Relaxed structures from a DFT study of one added water molecule (whole or as two hydroxyls) in amorphous Ga-Zn oxide (Ga:Zn = 1:1)

They can include metastable forms and reference structures, such as a clean host or a free molecule. Learned potentials proposed many of the starting structures, and made any amorphous part.

A periodic cell (Ga36H2O91Zn36), relaxed in r2SCAN:
165
Lattice="12.7133 0 0 0 12.7133 0 0 0 12.7133" pbc="T T T"
Zn 2.702 12.237 0.079
O 3.023 1.559 0.237
Ga 6.995 9.294 0.163
O 9.659 3.598 0.408
Ga 4.536 6.03 0.352
O 5.296 9.797 0.523
O 8.125 10.697 0.521
O 12.567 9.142 0.679
Ga 1.472 2.4 0.822
O 3.021 5.051 0.796
O 0.419 6.491 0.766
O 5.9 12.545 0.862
Zn 5.052 1.722 0.985
Ga 7.782 12.45 1.031
O 7.052 2.482 1.089
Zn 12.437 12.359 1.077
O 7.601 7.927 1.225
O 10.816 11.374 1.376
Ga 6.391 4.122 1.533
O 0.191 1.361 1.561
O 2.995 8.224 1.647
Zn 9.4 8.292 1.661
Zn 9.576 4.893 1.812
Zn 1.174 7.953 1.786
Ga 5.063 11.111 1.783
O 3.247 11.405 1.787
O 10.386 6.638 2.025
O 5.177 6.437 2.091
O 4.845 3.412 2.318
Ga 11.832 9.894 2.283
O 1.768 3.223 2.439
Zn 7.016 6.808 2.649
Ga 3.181 4.321 2.71
O 7.626 4.903 2.671
O 0.297 11.237 2.682
O 8.303 12.712 2.743
Ga 3.853 7.371 3.002
O 10.093 9.521 3.035
O 4.995 0.802 3.247
Ga 2.012 11.339 3.211
Zn 9.916 11.746 3.167
O 12.623 8.341 3.279
O 6.051 10.775 3.274
H 4.084 0.46 3.394
Zn 0.91 1.658 3.428
O 9.964 3.898 3.447
Ga 11.5 6.836 3.47
O 2.826 5.95 3.568
O 12.534 5.349 3.721
O 2.233 0.305 3.94
Zn 6.782 12.471 3.889
Ga 5.089 2.474 4.104
Ga 8.272 3.699 4.162
O 4.566 8.444 4.281
Zn 6.367 9.215 4.303
O 2.073 9.815 4.27
O 6.881 2.519 4.443
Ga 11.549 3.952 4.359
O 7.619 7.658 4.382
O 3.635 3.473 4.532
O 12.327 2.351 4.658
Zn 9.518 8.63 4.692
Zn 1.403 5.711 4.815
O 10.578 12.246 4.878
O 10.768 7.23 5.118
Zn 0.495 8.964 5.122
Ga 3.546 9.63 5.291
Zn 10.905 1.278 5.499
O 8.186 4.883 5.637
Zn 2.926 0.312 5.733
O 9.233 2.455 5.658
H 5.424 0.674 5.811
O 3.868 11.346 5.83
Ga 7.493 6.561 5.898
O 7.013 12.407 5.886
O 4.783 1.39 5.952
O 0.923 7.195 6.081
Zn 7.574 1.587 6.156
Ga 2.911 3.386 6.207
O 1.448 4.445 6.249
O 11.234 4.536 6.184
O 6.266 9.601 6.248
O 9.501 9.815 6.168
Zn 11.127 11.026 6.243
Zn 11.711 6.424 6.605
O 0.041 10.08 6.598
O 2.114 1.765 6.713
Ga 9.548 3.976 6.674
O 5.703 6.565 6.656
Zn 8.057 10.953 6.667
Zn 5.486 11.374 6.812
O 3.518 8.565 6.861
Zn 0.113 3.266 7.024
Ga 5.364 8.343 7.243
O 11.418 1.978 7.32
O 4.304 3.788 7.392
O 8.364 7.058 7.401
Ga 2.178 7.392 7.418
Zn 9.143 8.722 7.828
Zn 5.128 2.078 7.911
O 7.008 2.213 7.897
Ga 4.908 5.417 7.92
O 10.866 11.891 8.067
Zn 1.017 10.414 8.198
O 9.083 4.143 8.426
O 3.169 6.089 8.375
O 8.144 10.295 8.501
Zn 2.119 1.388 8.557
O 11.72 6.305 8.583
Ga 10.927 0.92 8.692
O 1.281 8.329 8.738
O 5.212 11.149 8.68
Zn 7.891 5.78 8.8
O 2.061 11.946 8.78
O 1.152 3.564 8.904
O 5.716 8.546 8.999
O 10.688 8.932 8.999
O 4.04 1.147 9.17
Ga 8.223 2.657 9.184
Ga 12.212 7.939 9.269
O 9.191 1.084 9.435
O 6.035 5.5 9.405
Ga 10.915 10.695 9.442
Ga 3.79 11.976 9.447
Ga 2.472 4.709 9.54
Ga 6.657 10.15 9.556
Ga 10.728 5.394 9.934
O 12.698 10.636 10.009
O 12.085 1.074 10.085
O 9.123 6.304 10.123
Ga 0.209 2.748 10.327
O 11.268 3.647 10.275
O 3.791 3.773 10.427
Zn 5.761 7.288 10.438
O 1.782 1.56 10.533
Zn 0.759 12.471 10.455
Zn 2.075 7.693 10.608
O 7.013 11.694 10.636
Ga 8.647 12.512 10.683
O 7.659 3.207 10.823
O 1.764 5.837 10.827
O 10.001 11.309 10.886
Ga 3.562 1.966 11.005
Zn 5.764 3.858 10.972
O 12.655 8.15 11.039
O 7.196 8.736 11.095
Zn 8.944 7.818 11.151
O 3.879 12.029 11.268
O 2.348 9.356 11.447
Zn 5.683 12.679 11.56
O 5.3 1.901 11.657
O 11.24 5.861 11.693
O 4.365 7.262 11.739
Ga 0.605 9.892 11.735
O 8.547 0.715 12.323
O 0.615 3.565 12.259
Zn 11.269 3.998 12.255
O 0.874 11.705 12.304
Ga 8.293 2.574 12.457
Ga 11.756 7.414 12.532
O 10.128 8.49 12.483
O 5.945 4.919 12.639
Ga 1.434 5.292 12.565
Zn 9.972 10.481 12.619
Zn 3.699 8.939 12.693

A periodic cell (Ga36H2O91Zn36), relaxed in HSE06:
165
Lattice="12.7133 0 0 0 12.7133 0 0 0 12.7133" pbc="T T T"
Zn 2.705 12.244 0.08
O 3.017 1.565 0.233
Ga 6.992 9.287 0.166
O 9.666 3.589 0.404
Ga 4.545 6.021 0.365
O 5.298 9.8 0.516
O 8.118 10.693 0.51
O 0.427 6.502 0.749
O 12.568 9.147 0.663
Ga 1.472 2.403 0.819
O 3.025 5.053 0.802
O 5.901 12.54 0.865
Zn 5.054 1.719 0.978
Ga 7.779 12.44 1.028
O 7.056 2.48 1.083
Zn 12.44 12.358 1.072
O 7.601 7.928 1.231
O 10.818 11.37 1.372
O 0.191 1.364 1.549
Ga 6.394 4.108 1.542
O 2.997 8.216 1.664
Zn 9.408 8.27 1.659
Zn 9.573 4.868 1.827
Zn 1.173 7.96 1.777
Ga 5.06 11.105 1.778
O 3.25 11.409 1.79
O 5.18 6.433 2.101
O 10.369 6.617 2.058
O 4.848 3.405 2.32
Ga 11.832 9.891 2.272
O 1.776 3.219 2.432
Ga 3.185 4.312 2.71
O 7.623 4.89 2.676
Zn 7.022 6.798 2.65
O 0.304 11.224 2.661
O 8.293 12.692 2.738
Ga 3.852 7.357 3.009
O 10.104 9.51 3.024
Ga 2.01 11.338 3.208
Zn 9.925 11.758 3.161
O 4.991 0.8 3.255
O 12.622 8.341 3.268
O 6.039 10.76 3.268
H 4.083 0.461 3.391
Zn 0.9 1.661 3.417
O 9.955 3.875 3.46
Ga 11.499 6.844 3.475
O 2.835 5.935 3.572
O 12.521 5.353 3.731
O 2.22 0.301 3.934
Zn 6.772 12.452 3.883
Ga 5.089 2.47 4.104
Ga 8.265 3.701 4.176
O 4.549 8.437 4.289
Zn 6.344 9.206 4.313
O 2.072 9.822 4.271
Ga 11.538 3.958 4.364
O 7.612 7.656 4.389
O 6.872 2.531 4.454
O 3.64 3.466 4.531
O 12.324 2.363 4.654
Zn 9.523 8.633 4.689
Zn 1.402 5.705 4.809
O 10.605 12.252 4.865
O 10.788 7.25 5.124
Zn 0.5 8.962 5.122
Ga 3.536 9.627 5.293
Zn 10.901 1.288 5.49
O 8.185 4.89 5.64
Zn 2.919 0.317 5.718
O 9.221 2.454 5.668
H 5.431 0.679 5.811
O 3.844 11.339 5.838
Ga 7.489 6.565 5.904
O 6.997 12.406 5.88
O 4.781 1.382 5.953
O 0.936 7.192 6.081
Zn 7.561 1.587 6.161
Ga 2.92 3.391 6.205
O 1.454 4.438 6.241
O 11.221 4.535 6.184
O 9.491 9.829 6.155
Zn 11.121 11.034 6.248
O 6.25 9.605 6.254
Zn 11.722 6.414 6.602
O 0.047 10.095 6.588
O 2.124 1.775 6.715
Ga 9.541 3.971 6.674
O 5.704 6.577 6.667
Zn 8.038 10.947 6.665
Zn 5.464 11.378 6.806
O 3.518 8.563 6.862
Zn 0.124 3.248 7.003
O 11.42 1.974 7.317
Ga 5.359 8.35 7.254
O 4.316 3.803 7.38
O 8.354 7.07 7.402
Ga 2.183 7.392 7.418
Zn 9.144 8.735 7.818
Zn 5.119 2.087 7.905
O 7.001 2.173 7.915
Ga 4.912 5.426 7.925
O 10.868 11.899 8.075
Zn 1.015 10.432 8.189
O 9.057 4.121 8.414
O 3.168 6.086 8.371
O 8.127 10.294 8.494
Zn 2.124 1.393 8.56
O 11.724 6.323 8.587
Ga 10.927 0.926 8.691
O 1.282 8.331 8.729
O 5.207 11.169 8.68
Zn 7.909 5.776 8.8
O 2.061 11.959 8.784
O 1.166 3.569 8.908
O 5.695 8.569 9.009
O 10.705 8.955 8.967
O 4.037 1.155 9.175
Ga 8.214 2.643 9.186
Ga 12.213 7.961 9.252
O 9.198 1.084 9.445
O 6.041 5.519 9.398
Ga 10.922 10.704 9.444
Ga 3.787 11.99 9.447
Ga 2.48 4.712 9.546
Ga 6.645 10.165 9.545
Ga 10.757 5.416 9.947
O 12.701 10.641 10.009
O 12.093 1.09 10.071
O 9.143 6.3 10.121
Ga 0.218 2.758 10.321
O 11.289 3.669 10.275
O 3.798 3.771 10.42
Zn 5.761 7.298 10.44
O 1.781 1.571 10.538
Zn 0.757 12.481 10.456
Zn 2.053 7.7 10.592
O 7.016 11.696 10.63
Ga 8.649 12.508 10.685
O 7.659 3.188 10.827
O 1.784 5.837 10.835
O 9.999 11.305 10.882
Ga 3.56 1.97 11.005
Zn 5.768 3.848 10.991
O 12.652 8.162 11.02
O 7.197 8.72 11.106
Zn 8.928 7.787 11.184
O 3.876 12.032 11.263
O 2.346 9.341 11.464
Zn 5.68 12.671 11.563
O 5.292 1.895 11.659
O 11.244 5.87 11.704
Ga 0.617 9.901 11.731
O 4.385 7.25 11.76
O 8.545 0.707 12.326
O 0.624 3.574 12.264
Zn 11.274 4.001 12.251
O 0.877 11.709 12.297
Ga 8.3 2.566 12.46
Ga 11.773 7.428 12.516
O 10.134 8.48 12.489
Ga 1.445 5.294 12.568
Zn 9.965 10.476 12.619
O 5.947 4.908 12.656
Zn 3.706 8.911 12.704

A periodic cell (Ga36H2O91Zn36), relaxed in r2SCAN:
165
Lattice="12.7133 0 0 0 12.7133 0 0 0 12.7133" pbc="T T T"
Zn 3.663 8.998 0.034
Zn 9.865 10.5 0.009
O 2.924 1.546 0.132
Zn 2.663 12.194 0.119
Ga 6.915 9.342 0.232
O 9.658 3.618 0.404
Ga 4.456 6.069 0.404
O 5.229 9.892 0.595
O 8.015 10.765 0.577
O 12.5 9.136 0.712
Ga 1.421 2.383 0.81
O 2.98 5.013 0.819
O 0.402 6.496 0.789
Zn 5.004 1.82 0.853
O 5.768 12.657 1.007
O 7.039 2.55 1.105
Zn 12.415 12.259 1.084
O 7.482 7.915 1.236
Ga 7.676 12.498 1.166
O 0.13 1.324 1.528
Ga 6.36 4.187 1.511
O 10.728 11.384 1.468
Zn 9.313 8.156 1.614
O 2.983 8.14 1.651
Zn 9.547 4.879 1.819
Zn 1.139 7.981 1.815
H 11.313 1.575 1.937
Ga 4.961 11.173 1.904
O 3.142 11.417 1.855
O 10.41 6.569 1.98
O 4.799 3.33 2.212
O 5.116 6.343 2.168
O 10.387 1.425 2.267
Ga 11.696 9.867 2.328
O 1.744 3.157 2.445
H 10.118 2.249 2.72
Ga 3.122 4.307 2.72
O 7.588 4.947 2.68
Zn 6.931 6.854 2.717
O 0.218 11.159 2.679
O 8.107 0.008 2.894
O 10.066 9.261 2.989
Ga 3.797 7.336 3.065
Zn 9.991 12.325 3.151
O 12.622 8.318 3.323
Ga 1.899 11.319 3.277
O 5.955 10.773 3.357
Zn 0.82 1.66 3.466
O 9.897 3.842 3.478
Ga 11.444 6.87 3.48
O 2.734 5.924 3.585
O 12.458 5.359 3.775
Ga 5.136 2.495 3.917
O 1.877 0.224 4.085
O 4.916 0.726 4.074
Zn 6.627 12.468 4.097
Ga 8.192 3.81 4.199
O 4.537 8.397 4.333
O 2.058 9.782 4.311
Ga 11.482 3.984 4.44
O 7.579 7.68 4.417
Zn 6.326 9.234 4.372
O 3.736 3.526 4.485
O 6.827 2.672 4.563
O 12.228 2.371 4.655
Zn 9.478 8.683 4.717
Zn 1.344 5.66 4.867
O 10.569 12.305 4.968
O 10.69 7.216 5.132
Zn 3.369 0.326 5.244
Zn 0.482 8.932 5.153
Ga 3.541 9.628 5.328
Zn 10.908 1.311 5.651
O 8.203 4.963 5.664
O 9.203 2.457 5.809
O 3.881 11.303 5.916
Ga 7.477 6.628 5.953
O 0.897 7.138 6.133
O 7.044 12.433 6.079
Zn 7.489 1.619 6.214
Ga 3.033 3.364 6.165
O 1.476 4.267 6.192
O 9.499 9.813 6.228
O 11.195 4.551 6.269
O 6.282 9.615 6.308
Zn 11.12 11.036 6.269
Zn 11.62 6.492 6.637
O 2.896 1.605 6.678
Ga 9.478 4.021 6.734
O 5.702 6.617 6.695
O 12.687 9.998 6.653
Zn 8.109 11 6.777
O 3.494 8.568 6.912
Zn 5.507 11.45 6.855
Zn 0.029 3.443 7.18
O 4.456 3.821 7.303
Ga 5.343 8.395 7.297
O 11.543 1.942 7.434
O 8.387 7.046 7.455
Ga 2.16 7.393 7.451
Ga 4.921 5.456 7.934
Zn 9.13 8.723 7.872
O 6.922 2.258 7.973
O 10.828 11.888 8.127
Zn 5.066 2.248 8.247
Zn 0.974 10.371 8.225
Zn 2.237 1.119 8.374
O 3.153 6.057 8.356
O 9.037 4.167 8.489
O 11.665 6.324 8.599
O 8.171 10.289 8.601
O 5.186 11.023 8.712
Ga 10.898 0.911 8.776
O 1.256 8.306 8.784
O 2.064 11.852 8.839
O 1.047 3.701 8.914
Zn 7.848 5.81 8.863
O 5.765 8.487 9.042
O 10.626 8.912 9.118
Ga 8.19 2.663 9.23
O 4.095 1.005 9.254
Ga 12.178 7.94 9.316
O 9.147 1.087 9.49
Ga 2.446 4.721 9.542
O 6 5.5 9.458
Ga 10.841 10.693 9.511
Ga 3.798 11.836 9.525
Ga 6.657 10.125 9.62
Ga 10.674 5.401 9.948
O 12.643 10.627 10.039
O 11.998 1.064 10.224
O 9.077 6.316 10.193
O 1.751 1.55 10.311
Ga 0.173 2.729 10.273
O 11.225 3.645 10.256
O 3.799 3.69 10.267
Zn 5.735 7.285 10.511
Zn 0.713 12.469 10.463
Zn 2.045 7.704 10.666
O 6.957 11.719 10.661
Ga 8.595 12.517 10.76
Ga 3.499 1.913 10.94
O 7.632 3.217 10.87
O 1.833 5.835 10.879
Zn 5.737 3.878 10.975
O 9.953 11.319 10.97
Zn 8.92 7.91 11.106
O 12.643 8.132 11.079
O 7.153 8.793 11.159
O 3.864 11.947 11.341
O 2.304 9.371 11.497
O 5.25 1.901 11.618
Zn 5.642 12.652 11.645
O 11.261 5.859 11.683
O 4.343 7.314 11.805
Ga 0.547 9.882 11.765
O 0.596 3.551 12.245
Zn 11.258 3.996 12.226
O 0.839 11.702 12.307
O 8.446 0.71 12.4
Ga 8.292 2.572 12.49
O 10.079 8.504 12.491
O 5.856 4.953 12.631
Ga 1.39 5.288 12.588
Ga 11.713 7.411 12.573

A periodic cell (Ga36H2O91Zn36), relaxed in HSE06:
165
Lattice="12.7133 0 0 0 12.7133 0 0 0 12.7133" pbc="T T T"
Zn 9.862 10.5 0.006
O 2.909 1.551 0.121
Zn 3.667 8.97 0.05
Zn 2.667 12.2 0.12
Ga 6.912 9.337 0.239
O 9.651 3.618 0.391
Ga 4.462 6.056 0.416
O 5.229 9.885 0.599
O 8.011 10.758 0.569
O 12.499 9.143 0.696
Ga 1.415 2.387 0.811
O 2.979 5.018 0.829
O 0.404 6.508 0.775
Zn 5.004 1.81 0.852
O 5.769 12.647 1.002
O 7.039 2.542 1.093
Zn 12.418 12.26 1.086
O 7.492 7.915 1.24
Ga 7.673 12.488 1.156
O 0.128 1.329 1.528
Ga 6.364 4.169 1.514
O 10.733 11.377 1.466
Zn 9.326 8.142 1.618
O 2.978 8.141 1.676
Zn 9.541 4.856 1.829
Zn 1.133 7.986 1.81
H 11.322 1.571 1.946
Ga 4.96 11.167 1.899
O 3.147 11.426 1.861
O 10.39 6.549 2.016
O 4.806 3.323 2.215
O 5.116 6.345 2.172
O 10.398 1.432 2.276
Ga 11.698 9.866 2.318
O 1.757 3.15 2.443
H 10.137 2.253 2.732
Ga 3.129 4.299 2.722
O 7.582 4.93 2.682
Zn 6.936 6.84 2.712
O 0.23 11.145 2.66
O 8.102 -0.001 2.879
O 10.078 9.256 2.987
Ga 3.796 7.325 3.072
Zn 9.984 12.33 3.152
O 12.618 8.317 3.318
O 5.953 10.761 3.346
Ga 1.899 11.318 3.276
Zn 0.821 1.663 3.466
O 9.893 3.826 3.489
Ga 11.442 6.874 3.487
O 2.747 5.908 3.593
O 12.449 5.363 3.793
Ga 5.143 2.494 3.917
O 1.868 0.218 4.088
O 4.919 0.732 4.065
Zn 6.622 12.454 4.087
Ga 8.189 3.808 4.207
O 4.524 8.39 4.338
O 2.061 9.79 4.312
Ga 11.474 3.988 4.447
O 7.569 7.674 4.421
Zn 6.308 9.227 4.381
O 3.749 3.522 4.484
O 6.828 2.673 4.566
O 12.229 2.384 4.652
Zn 9.479 8.678 4.714
Zn 1.347 5.652 4.867
O 10.593 12.311 4.959
O 10.701 7.226 5.138
Zn 0.49 8.933 5.15
Zn 3.369 0.327 5.232
Ga 3.538 9.626 5.328
Zn 10.919 1.316 5.648
O 8.202 4.967 5.661
O 9.201 2.455 5.813
O 3.883 11.3 5.901
Ga 7.469 6.627 5.956
O 0.91 7.135 6.136
O 7.041 12.423 6.068
Zn 7.491 1.607 6.214
Ga 3.049 3.37 6.162
O 1.485 4.252 6.186
O 9.492 9.821 6.215
O 11.184 4.549 6.274
O 6.27 9.613 6.313
Zn 11.114 11.04 6.274
Zn 11.633 6.485 6.633
O 12.699 10.017 6.638
O 2.946 1.614 6.685
Ga 9.469 4.016 6.731
O 5.7 6.624 6.708
Zn 8.096 10.99 6.779
O 3.494 8.569 6.909
Zn 5.498 11.447 6.852
Zn 0.03 3.448 7.181
O 4.458 3.84 7.306
Ga 5.338 8.399 7.307
O 11.555 1.937 7.438
O 8.368 7.055 7.455
Ga 2.166 7.397 7.452
Ga 4.92 5.466 7.945
Zn 9.134 8.728 7.863
O 6.904 2.209 7.977
O 10.831 11.9 8.133
Zn 5.044 2.241 8.217
Zn 0.974 10.389 8.214
Zn 2.247 1.11 8.367
O 3.15 6.062 8.361
O 8.997 4.14 8.472
O 11.672 6.341 8.603
O 8.154 10.278 8.596
O 5.187 11.049 8.715
Ga 10.894 0.919 8.777
O 1.263 8.313 8.777
O 2.07 11.861 8.836
O 1.047 3.719 8.919
Zn 7.863 5.799 8.863
O 5.728 8.512 9.055
O 10.662 8.942 9.059
Ga 8.166 2.643 9.222
O 4.089 1.012 9.265
Ga 12.186 7.963 9.296
O 9.146 1.085 9.492
Ga 2.446 4.729 9.55
O 6.003 5.518 9.458
Ga 10.854 10.703 9.508
Ga 3.796 11.846 9.528
Ga 6.648 10.132 9.616
Ga 10.704 5.43 9.962
O 12.651 10.641 10.039
O 11.994 1.084 10.22
O 9.096 6.316 10.185
O 1.744 1.565 10.302
Ga 0.173 2.741 10.265
O 3.794 3.697 10.269
O 11.238 3.672 10.252
Zn 5.724 7.295 10.513
Zn 0.707 12.488 10.468
Zn 2.03 7.711 10.655
O 6.96 11.715 10.662
Ga 8.596 12.51 10.757
Ga 3.489 1.923 10.938
O 7.621 3.195 10.864
O 1.841 5.839 10.889
Zn 5.734 3.872 10.989
O 9.951 11.312 10.961
O 12.638 8.15 11.06
Zn 8.884 7.863 11.163
O 7.142 8.778 11.17
O 3.862 11.941 11.339
O 2.302 9.359 11.518
O 5.234 1.9 11.621
Zn 5.637 12.653 11.638
O 11.261 5.873 11.696
O 4.349 7.3 11.825
Ga 0.559 9.895 11.76
Zn 11.254 4.004 12.22
O 0.596 3.561 12.255
O 0.841 11.71 12.303
O 8.444 0.704 12.395
Ga 8.292 2.564 12.482
O 10.083 8.494 12.497
O 5.858 4.943 12.645
Ga 1.395 5.291 12.593
Ga 11.729 7.431 12.554
